Relaxed structures: Fm-3m Pt(111) on Cmc21 Si2N2O(100)

4 cells of Pt(111) on 1 of Si2N2O(100), with [1-21] along [001]; the film is strained by +0.6% and −1.4% in the plane and +0.7% along its normal. The learned potential PET-MAD placed the film on the substrate, for up to three pairs of terminations. DFT then relaxed up to 6 Å on each side of the interface, with the rest of the substrate held and the rest of the film rigid, and the same atoms of each slab alone.

The interface (N20O10Pt24Si20), relaxed in r2SCAN+rVV10:
74
Lattice="4.8488 0 0 0 5.4893 0 0 0 48" pbc="T T F"
O 0.34 1.614 6.527
Si 0.057 1.877 7.996
N 3.216 2.065 8.568
N 0.759 3.452 8.592
Si 2.4 3.494 8.554
N 3.203 4.841 9.086
N 0.746 0.736 9.184
Si 2.412 0.851 9.486
Si 0.031 4.72 9.494
O 2.706 1.145 11.059
O 0.224 4.321 11.059
Si 2.423 0.83 12.628
Si 4.848 4.659 12.628
N 0.749 0.682 12.991
N 3.174 4.807 12.991
N 3.174 2.062 13.567
N 0.749 3.427 13.567
Si 4.848 1.915 13.93
Si 2.423 3.575 13.93
O 0.255 1.574 15.498
O 2.679 3.915 15.498
Si 4.848 1.915 17.066
Si 2.423 3.575 17.066
N 3.174 2.062 17.428
N 0.749 3.427 17.428
N 0.749 0.682 18.005
N 3.174 4.807 18.005
Si 2.423 0.83 18.367
Si 4.848 4.659 18.367
O 2.679 1.171 19.935
O 0.255 4.319 19.935
Si 2.423 0.83 21.503
Si 4.848 4.659 21.503
N 0.749 0.682 21.865
N 3.174 4.807 21.865
N 3.174 2.062 22.442
N 0.749 3.427 22.442
Si 4.848 1.915 22.804
Si 2.423 3.575 22.804
O 0.314 1.566 24.361
O 2.626 3.943 24.37
Si 4.846 1.845 25.931
Si 2.404 3.518 25.924
N 3.149 1.98 26.149
N 0.745 3.343 26.377
N 0.731 0.586 26.872
N 3.175 4.726 26.872
Si 2.42 0.762 27.114
Si 4.836 4.56 27.387
O 2.854 1.251 28.609
Pt 0.116 4.14 29.675
Pt 2.543 2.769 30.038
Pt 2.556 5.409 30.141
Pt 0.223 1.377 30.238
Pt 1.916 4.06 32.272
Pt 4.345 2.734 32.373
Pt 4.351 5.439 32.38
Pt 1.934 1.333 32.453
Pt 1.089 2.7 34.647
Pt 3.509 4.06 34.63
Pt 1.094 5.415 34.641
Pt 3.518 1.316 34.686
Pt 0.239 1.306 36.914
Pt 2.664 2.679 36.914
Pt 0.239 4.051 36.914
Pt 2.664 5.423 36.914
Pt 1.852 1.305 39.177
Pt 4.277 2.678 39.177
Pt 1.852 4.05 39.177
Pt 4.277 5.422 39.177
Pt 3.465 1.308 41.479
Pt 1.04 2.68 41.479
Pt 3.465 4.052 41.479
Pt 1.04 5.425 41.479

The strained slab of Fm-3m Pt(111) alone (Pt24), relaxed in r2SCAN+rVV10:
24
Lattice="4.8488 0 0 0 5.4893 0 0 0 25.6" pbc="T T F"
Pt 0.31 1.333 7.141
Pt 2.734 2.705 7.141
Pt 0.309 4.078 7.141
Pt 2.734 5.45 7.141
Pt 1.895 1.313 9.426
Pt 4.319 2.686 9.426
Pt 1.895 4.058 9.427
Pt 4.319 5.431 9.427
Pt 3.488 1.298 11.68
Pt 1.064 2.67 11.68
Pt 3.488 4.042 11.68
Pt 1.064 5.415 11.68
Pt 0.244 1.289 13.932
Pt 2.669 2.661 13.932
Pt 0.244 4.034 13.932
Pt 2.669 5.406 13.932
Pt 1.857 1.288 16.195
Pt 4.282 2.66 16.195
Pt 1.857 4.033 16.195
Pt 4.282 5.405 16.195
Pt 3.47 1.29 18.497
Pt 1.045 2.663 18.497
Pt 3.47 4.035 18.497
Pt 1.045 5.407 18.497
